Relaxed structures: Ba4N2F

In Ba4N2F, one N atom in 8 was replaced by C, O or As. All runs used one cell of 28 atoms, in which the atoms and the lattice relaxed.

Ba4N2F (R-3m), relaxed in r2SCAN:
{"group": "R-3m", "cell": {"a": 3.99, "c": 43.023}, "sites": [["Ba", "6c", 0, 0, 0.1113], ["Ba", "6c", 0, 0, 0.2916], ["F", "3a", 0, 0, 0], ["N", "6c", 0, 0, 0.4104]]}

Ba4N2F (R-3m), relaxed in PBEsol:
{"group": "R-3m", "cell": {"a": 3.925, "c": 42.461}, "sites": [["Ba", "6c", 0, 0, 0.1119], ["Ba", "6c", 0, 0, 0.2915], ["F", "3a", 0, 0, 0], ["N", "6c", 0, 0, 0.4114]]}

Ba4N2F (R-3m), relaxed in HSE06:
{"group": "R-3m", "cell": {"a": 3.996, "c": 43.009}, "sites": [["Ba", "6c", 0, 0, 0.1121], ["Ba", "6c", 0, 0, 0.2904], ["F", "3a", 0, 0, 0], ["N", "6c", 0, 0, 0.4109]]}

C substituting for N in Ba4N2F (R-3m), 1 in 8, relaxed in r2SCAN:
{"group": "R3m", "cell": {"a": 8.024, "c": 43.291}, "sites": [["Ba", "3a", 0, 0, 0.1104], ["Ba", "3a", 0, 0, 0.2904], ["Ba", "3a", 0, 0, 0.7077], ["Ba", "3a", 0, 0, 0.8897], ["Ba", "9b", 0.0057, 0.5029, 0.8879], ["Ba", "9b", 0.1669, 0.3338, 0.0414], ["Ba", "9b", 0.1671, 0.3341, 0.4438], ["Ba", "9b", 0.1682, 0.3365, 0.6245], ["C", "3a", 0, 0, 0.5884], ["F", "3a", 0, 0, 0.0039], ["F", "9b", 0.0049, 0.5025, 0.0019], ["N", "3a", 0, 0, 0.4108], ["N", "9b", 0.0006, 0.5003, 0.4103], ["N", "9b", 0.0011, 0.5006, 0.5899]]}

C substituting for N in Ba4N2F (R-3m), 1 in 8, relaxed in PBEsol:
{"group": "R3m", "cell": {"a": 7.899, "c": 42.53}, "sites": [["Ba", "3a", 0, 0, 0.2098], ["Ba", "3a", 0, 0, 0.3882], ["Ba", "3a", 0, 0, 0.6114], ["Ba", "3a", 0, 0, 0.7919], ["Ba", "9b", 0.0004, 0.5002, 0.7915], ["Ba", "9b", 0.0008, 0.5004, 0.3883], ["Ba", "9b", 0.0033, 0.5016, 0.2091], ["Ba", "9b", 0.1699, 0.3399, 0.9466], ["C", "3a", 0, 0, 0.9131], ["F", "3a", 0, 0, 0.4965], ["F", "9b", 0.1689, 0.3378, 0.8317], ["N", "3a", 0, 0, 0.0882], ["N", "9b", 0.167, 0.334, 0.4219], ["N", "9b", 0.1674, 0.3349, 0.2444]]}

C substituting for N in Ba4N2F (R-3m), 1 in 8, relaxed in HSE06:
{"group": "R3m", "cell": {"a": 8.024, "c": 43.534}, "sites": [["Ba", "3a", 0, 0, 0.1099], ["Ba", "3a", 0, 0, 0.2895], ["Ba", "3a", 0, 0, 0.7084], ["Ba", "3a", 0, 0, 0.89], ["Ba", "9b", 0.0052, 0.5026, 0.8881], ["Ba", "9b", 0.1668, 0.3337, 0.0418], ["Ba", "9b", 0.1669, 0.3338, 0.4434], ["Ba", "9b", 0.1681, 0.3363, 0.6237], ["C", "3a", 0, 0, 0.5878], ["F", "3a", 0, 0, 0.0044], ["F", "9b", 0.0053, 0.5027, 0.0024], ["N", "3a", 0, 0, 0.411], ["N", "9b", 0.0006, 0.5003, 0.4105], ["N", "9b", 0.0016, 0.5008, 0.5897]]}

O substituting for N in Ba4N2F (R-3m), 1 in 8, relaxed in r2SCAN:
{"group": "R3m", "cell": {"a": 7.963, "c": 42.697}, "sites": [["Ba", "3a", 0, 0, 0.1128], ["Ba", "3a", 0, 0, 0.2913], ["Ba", "3a", 0, 0, 0.7074], ["Ba", "3a", 0, 0, 0.8877], ["Ba", "9b", 0.0028, 0.5014, 0.7083], ["Ba", "9b", 0.1667, 0.3334, 0.6246], ["Ba", "9b", 0.1668, 0.3336, 0.2212], ["Ba", "9b", 0.1682, 0.3364, 0.4449], ["F", "3a", 0, 0, 0.0026], ["F", "9b", 0.0041, 0.502, 0.0007], ["N", "3a", 0, 0, 0.5897], ["N", "9b", 0.0001, 0.5001, 0.5891], ["N", "9b", 0.0008, 0.5004, 0.4107], ["O", "3a", 0, 0, 0.41]]}

O substituting for N in Ba4N2F (R-3m), 1 in 8, relaxed in PBEsol:
{"group": "R3m", "cell": {"a": 7.832, "c": 42.127}, "sites": [["Ba", "3a", 0, 0, 0.2075], ["Ba", "3a", 0, 0, 0.3873], ["Ba", "3a", 0, 0, 0.6131], ["Ba", "3a", 0, 0, 0.7914], ["Ba", "9b", 0.0023, 0.5012, 0.2083], ["Ba", "9b", 0.1667, 0.3334, 0.1247], ["Ba", "9b", 0.1669, 0.3337, 0.7208], ["Ba", "9b", 0.1679, 0.3357, 0.9452], ["F", "3a", 0, 0, 0.5024], ["F", "9b", 0.0035, 0.5017, 0.5004], ["N", "3a", 0, 0, 0.0889], ["N", "9b", 0.0012, 0.5006, 0.9117], ["N", "9b", 0.1667, 0.3334, 0.4216], ["O", "3a", 0, 0, 0.9109]]}

O substituting for N in Ba4N2F (R-3m), 1 in 8, relaxed in HSE06:
{"group": "R3m", "cell": {"a": 7.982, "c": 42.595}, "sites": [["Ba", "3a", 0, 0, 0.1139], ["Ba", "3a", 0, 0, 0.2899], ["Ba", "3a", 0, 0, 0.7083], ["Ba", "3a", 0, 0, 0.8866], ["Ba", "9b", 0.0001, 0.5, 0.8868], ["Ba", "9b", 0.0002, 0.5001, 0.2898], ["Ba", "9b", 0.0037, 0.5019, 0.7095], ["Ba", "9b", 0.1689, 0.3379, 0.4459], ["F", "3a", 0, 0, 0.0035], ["F", "9b", 0.005, 0.5025, 0.0012], ["N", "3a", 0, 0, 0.5893], ["N", "9b", 0.0004, 0.5002, 0.5887], ["N", "9b", 0.0006, 0.5003, 0.4109], ["O", "3a", 0, 0, 0.4101]]}

As substituting for N in Ba4N2F (R-3m), 1 in 8, relaxed in r2SCAN:
{"group": "R3m", "cell": {"a": 8.166, "c": 43.085}, "sites": [["As", "3a", 0, 0, 0.0868], ["Ba", "3a", 0, 0, 0.2071], ["Ba", "3a", 0, 0, 0.3897], ["Ba", "3a", 0, 0, 0.6094], ["Ba", "3a", 0, 0, 0.7927], ["Ba", "9b", 0.0393, 0.5196, 0.3864], ["Ba", "9b", 0.1681, 0.3362, 0.9436], ["Ba", "9b", 0.1684, 0.3368, 0.542], ["Ba", "9b", 0.1787, 0.3575, 0.1269], ["F", "3a", 0, 0, 0.5029], ["F", "9b", 0.0107, 0.5053, 0.5013], ["N", "3a", 0, 0, 0.9108], ["N", "9b", 0.0007, 0.5003, 0.0906], ["N", "9b", 0.0027, 0.5013, 0.9095]]}

As substituting for N in Ba4N2F (R-3m), 1 in 8, relaxed in PBEsol:
{"group": "R3m", "cell": {"a": 8.031, "c": 42.461}, "sites": [["As", "3a", 0, 0, 0.9145], ["Ba", "3a", 0, 0, 0.2076], ["Ba", "3a", 0, 0, 0.3898], ["Ba", "3a", 0, 0, 0.6109], ["Ba", "3a", 0, 0, 0.7927], ["Ba", "9b", 0.0027, 0.5014, 0.389], ["Ba", "9b", 0.0032, 0.5016, 0.7912], ["Ba", "9b", 0.0231, 0.5116, 0.2067], ["Ba", "9b", 0.1872, 0.3744, 0.9478], ["F", "3a", 0, 0, 0.4968], ["F", "9b", 0.1709, 0.3418, 0.832], ["N", "3a", 0, 0, 0.0883], ["N", "9b", 0.0007, 0.5003, 0.9104], ["N", "9b", 0.168, 0.336, 0.4228]]}

As substituting for N in Ba4N2F (R-3m), 1 in 8, relaxed in HSE06:
{"group": "R3m", "cell": {"a": 8.175, "c": 43.181}, "sites": [["As", "3a", 0, 0, 0.9134], ["Ba", "3a", 0, 0, 0.2082], ["Ba", "3a", 0, 0, 0.3902], ["Ba", "3a", 0, 0, 0.6112], ["Ba", "3a", 0, 0, 0.7916], ["Ba", "9b", 0.003, 0.5015, 0.3892], ["Ba", "9b", 0.0042, 0.5021, 0.7902], ["Ba", "9b", 0.0259, 0.5129, 0.2078], ["Ba", "9b", 0.1857, 0.3714, 0.9473], ["F", "3a", 0, 0, 0.4979], ["F", "9b", 0.1743, 0.3487, 0.8318], ["N", "3a", 0, 0, 0.0888], ["N", "9b", 0.1674, 0.3347, 0.2433], ["N", "9b", 0.1684, 0.3369, 0.4233]]}
